Relaxed crystal structures

LaBiOSe2 (P4/nmm), relaxed in vdW-DF-cx:
{"group": "P4/nmm", "origin": 2, "cell": {"a": 4.112, "c": 14.557}, "sites": [["La", "2c", 0.25, 0.25, 0.083], ["Bi", "2c", 0.25, 0.25, 0.6321], ["O", "2a", 0.75, 0.25, 0], ["Se", "2c", 0.25, 0.25, 0.4003], ["Se", "2c", 0.25, 0.25, 0.8138]]}

Sr3Bi4O13 (R3m), relaxed in vdW-DF-cx:
{"group": "R3m", "cell": {"a": 7.825, "c": 18.809}, "sites": [["Sr", "9b", 0.4926, 0.5074, 0], ["Bi", "3a", 0, 0, -0.0033], ["Bi", "9b", 0.5002, 0.4998, 0.4972], ["O", "9b", 0.8621, 0.1379, 0.0515], ["O", "9b", 0.136, 0.864, 0.9415], ["O", "9b", 0.1312, 0.8688, 0.193], ["O", "9b", 0.8712, 0.1288, 0.8014], ["O", "3a", 0, 0, 0.3627]]}

Na2BaBi3ReO13 (P-3), relaxed in vdW-DF-cx:
{"group": "P-3", "cell": {"a": 5.63, "c": 22.928}, "sites": [["Na", "2c", 0, 0, 0.0956], ["Na", "2d", "2/3", "1/3", 0.1377], ["Ba", "2d", "2/3", "1/3", 0.3604], ["Bi", "2d", "1/3", "2/3", 0.0069], ["Bi", "2c", 0, 0, 0.238], ["Bi", "2d", "1/3", "2/3", 0.2299], ["Re", "2d", "1/3", "2/3", 0.4426], ["O", "6g", 0.3883, 0.0172, 0.0525], ["O", "6g", 0.2784, 0.3221, 0.1811], ["O", "6g", 0.0428, 0.3424, 0.2856], ["O", "6g", 0.2054, 0.3388, 0.4145], ["O", "2d", "1/3", "2/3", 0.5191]]}

KNaBaBi3ReO13 (P-3), relaxed in vdW-DF-cx:
{"group": "P-3", "cell": {"a": 5.666, "c": 23.95}, "sites": [["Ba", "2c", 0, 0, 0.1186], ["Na", "2c", 0, 0, 0.3327], ["K", "2d", "2/3", "1/3", 0.3811], ["Bi", "2d", "1/3", "2/3", 0.0001], ["Bi", "2d", "2/3", "1/3", 0.2347], ["Bi", "2d", "1/3", "2/3", 0.2395], ["Re", "2d", "1/3", "2/3", 0.4364], ["O", "6g", 0.381, 0.0004, 0.05], ["O", "6g", 0.6167, -0.0052, 0.1871], ["O", "6g", 0.3837, 0.0068, 0.2874], ["O", "6g", 0.1903, 0.3375, 0.4102], ["O", "2d", "1/3", "2/3", 0.5091]]}

BaBi2O6 (P-31m), relaxed in vdW-DF-cx:
{"group": "P-31m", "cell": {"a": 5.632, "c": 5.719}, "sites": [["Ba", "1a", 0, 0, 0], ["Bi", "2d", "1/3", "2/3", 0.5], ["O", "6k", 0.38, 0, 0.2898]]}

Na2SrBi3ReO13 (P-3), relaxed in vdW-DF-cx:
{"group": "P-3", "cell": {"a": 5.63, "c": 22.619}, "sites": [["Sr", "2c", 0, 0, 0.1171], ["Na", "2c", 0, 0, 0.3338], ["Na", "2d", "2/3", "1/3", 0.3781], ["Bi", "2d", "1/3", "2/3", 0.0004], ["Bi", "2d", "2/3", "1/3", 0.2312], ["Bi", "2d", "1/3", "2/3", 0.2379], ["Re", "2d", "1/3", "2/3", 0.4336], ["O", "6g", 0.3714, 0.001, 0.052], ["O", "6g", 0.6284, -0.0071, 0.1828], ["O", "6g", 0.3873, 0.0099, 0.2882], ["O", "6g", 0.27, 0.35, 0.407], ["O", "2d", "1/3", "2/3", 0.5102]]}

Na2BaBi3TcO13 (P-3), relaxed in vdW-DF-cx:
{"group": "P-3", "cell": {"a": 5.624, "c": 22.871}, "sites": [["Na", "2c", 0, 0, 0.096], ["Na", "2d", "2/3", "1/3", 0.1381], ["Ba", "2d", "2/3", "1/3", 0.3617], ["Bi", "2d", "1/3", "2/3", 0.0069], ["Bi", "2c", 0, 0, 0.2388], ["Bi", "2d", "1/3", "2/3", 0.2306], ["Tc", "2d", "1/3", "2/3", 0.4426], ["O", "6g", 0.3881, 0.0173, 0.0526], ["O", "6g", 0.2786, 0.3221, 0.1817], ["O", "6g", 0.0423, 0.3423, 0.2864], ["O", "6g", 0.1993, 0.3401, 0.415], ["O", "2d", "1/3", "2/3", 0.5184]]}

NaBa2TcO6 (Fm-3m), relaxed in vdW-DF-cx:
{"group": "Fm-3m", "cell": {"a": 8.24}, "sites": [["Tc", "4a", 0, 0, 0], ["Na", "4b", 0.5, 0.5, 0.5], ["Ba", "8c", 0.25, 0.25, 0.25], ["O", "24e", 0.2276, 0, 0]]}

Li2SrBi3TcO13 (P-3), relaxed in vdW-DF-cx:
{"group": "P-3", "cell": {"a": 5.561, "c": 22.398}, "sites": [["Sr", "2c", 0, 0, 0.1201], ["Li", "2c", 0, 0, 0.3198], ["Li", "2d", "2/3", "1/3", 0.4022], ["Bi", "2d", "1/3", "2/3", 0.0001], ["Bi", "2d", "2/3", "1/3", 0.2387], ["Bi", "2d", "1/3", "2/3", 0.2412], ["Tc", "2d", "1/3", "2/3", 0.4278], ["O", "6g", 0.3695, 0.0004, 0.053], ["O", "6g", 0.6268, -0.0029, 0.1868], ["O", "6g", 0.3554, 0.0043, 0.2916], ["O", "6g", 0.3237, 0.3685, 0.4027], ["O", "2d", "1/3", "2/3", 0.5044]]}

Na2BaBi3TcO13 (P-3), relaxed in vdW-DF-cx:
{"group": "P-3", "cell": {"a": 5.649, "c": 23.36}, "sites": [["Ba", "2c", 0, 0, 0.122], ["Na", "2c", 0, 0, 0.34], ["Na", "2d", "2/3", "1/3", 0.3833], ["Bi", "2d", "1/3", "2/3", 0.0002], ["Bi", "2d", "2/3", "1/3", 0.2409], ["Bi", "2d", "1/3", "2/3", 0.2473], ["Tc", "2d", "1/3", "2/3", 0.4359], ["O", "6g", 0.3807, 0.0005, 0.0514], ["O", "6g", 0.6171, -0.007, 0.1929], ["O", "6g", 0.3864, 0.0098, 0.2959], ["O", "6g", 0.2701, 0.3535, 0.4106], ["O", "2d", "1/3", "2/3", 0.5092]]}

Na2BaBi3TcO13 (R3), relaxed in vdW-DF-cx:
{"group": "R3", "cell": {"a": 5.652, "c": 70.243}, "sites": [["Ba", "3a", 0, 0, 0.0006], ["Ba", "3a", 0, 0, 0.1287], ["Tc", "3a", 0, 0, 0.6914], ["Tc", "3a", 0, 0, 0.3097], ["Na", "3a", 0, 0, 0.0601], ["Na", "3a", 0, 0, 0.9409], ["Na", "3a", 0, 0, 0.2004], ["Na", "3a", 0, 0, 0.8813], ["Bi", "3a", 0, 0, 0.421], ["Bi", "3a", 0, 0, 0.7547], ["Bi", "3a", 0, 0, 0.5038], ["Bi", "3a", 0, 0, 0.8347], ["Bi", "3a", 0, 0, 0.247], ["Bi", "3a", 0, 0, 0.5785], ["O", "3a", 0, 0, 0.6666], ["O", "3a", 0, 0, 0.3345], ["O", "9b", 0.7847, 0.6653, 0.0316], ["O", "9b", 0.2136, 0.3347, 0.9695], ["O", "9b", 0.6159, 0.0018, 0.0707], ["O", "9b", 0.3756, -0.0012, 0.1049], ["O", "9b", 0.6166, -0.0076, 0.1522], ["O", "9b", 0.3869, 0.0104, 0.1864], ["O", "9b", 0.2827, 0.3244, 0.2289], ["O", "9b", 0.3862, 0.0057, 0.9299]]}
